Relaxed structures: Li4PbSe2I2

One point defect at a time was put into Li4PbSe2I2: Pb-on-Se antisite; Pb vacancy. The perfect cell has 36 atoms. Its lattice was held, and the atoms relaxed.

Li4PbSe2I2 (P4/mmm), relaxed in PBEsol (GPAW):
{"group": "P4/mmm", "cell": {"a": 4.653, "c": 11.299}, "sites": [["I", "1a", 0, 0, 0], ["I", "1b", 0, 0, 0.5], ["Li", "4i", 0, 0.5, 0.168], ["Pb", "1d", 0.5, 0.5, 0.5], ["Se", "2h", 0.5, 0.5, 0.2396]]}

A neutral Pb-on-Se antisite in Li4PbSe2I2 (P4/mmm), 36-atom cell, spin-polarized, relaxed in PBEsol (GPAW):
36
Lattice="0 9.3062 0 -9.3062 0 0 4.6531 4.6531 11.2994" pbc="T T T"
Li -4.576 2.299 1.671
Li -0.109 2.324 1.716
Li -6.995 9.062 1.719
Li -2.331 9.274 1.741
Li -6.974 4.642 1.77
Li -4.67 6.906 1.908
Li -0.002 6.849 1.972
Se -2.353 2.212 2.602
Se -2.345 7.039 2.573
Se -6.976 6.867 2.741
Li -2.4 4.632 2.897
Pb -6.964 2.033 3.503
I -0.417 4.732 5.086
I -4.201 4.734 5.246
Pb -2.303 7.32 5.575
Pb -2.305 11.398 5.564
Pb 2.352 6.874 5.722
I -4.785 9.313 5.711
I 0.181 9.314 5.686
Pb 2.321 3.575 6.102
Se -2.323 6.981 8.498
Se -2.323 11.604 8.507
Se 2.331 11.622 8.623
Se 2.331 6.901 8.655
Li -2.328 4.645 9.164
Li -4.616 6.985 9.33
Li -0.028 6.995 9.316
Li 2.337 9.24 9.404
Li -2.327 9.283 9.368
Li -4.607 11.579 9.379
Li -0.039 11.568 9.37
Li 2.328 4.622 9.562
I -0.105 4.644 11.248
I -4.564 4.656 11.261
I -4.575 9.251 11.265
I -0.072 9.253 11.259

A neutral Pb vacancy in Li4PbSe2I2 (P4/mmm), 36-atom cell, spin-polarized, relaxed in PBEsol (GPAW):
{"group": "I4/mmm", "cell": {"a": 9.306, "c": 22.599}, "sites": [["I", "8f", 0.25, 0.25, 0.25], ["I", "8h", 0.2449, 0.2449, 0], ["Li", "16n", 0, 0.2485, 0.3379], ["Li", "16n", 0, 0.2504, 0.1653], ["Pb", "2a", 0, 0, 0], ["Pb", "4c", 0, 0.5, 0], ["Se", "4e", 0, 0, 0.1295], ["Se", "4e", 0, 0, 0.3696], ["Se", "8g", 0, 0.5, 0.1294]]}
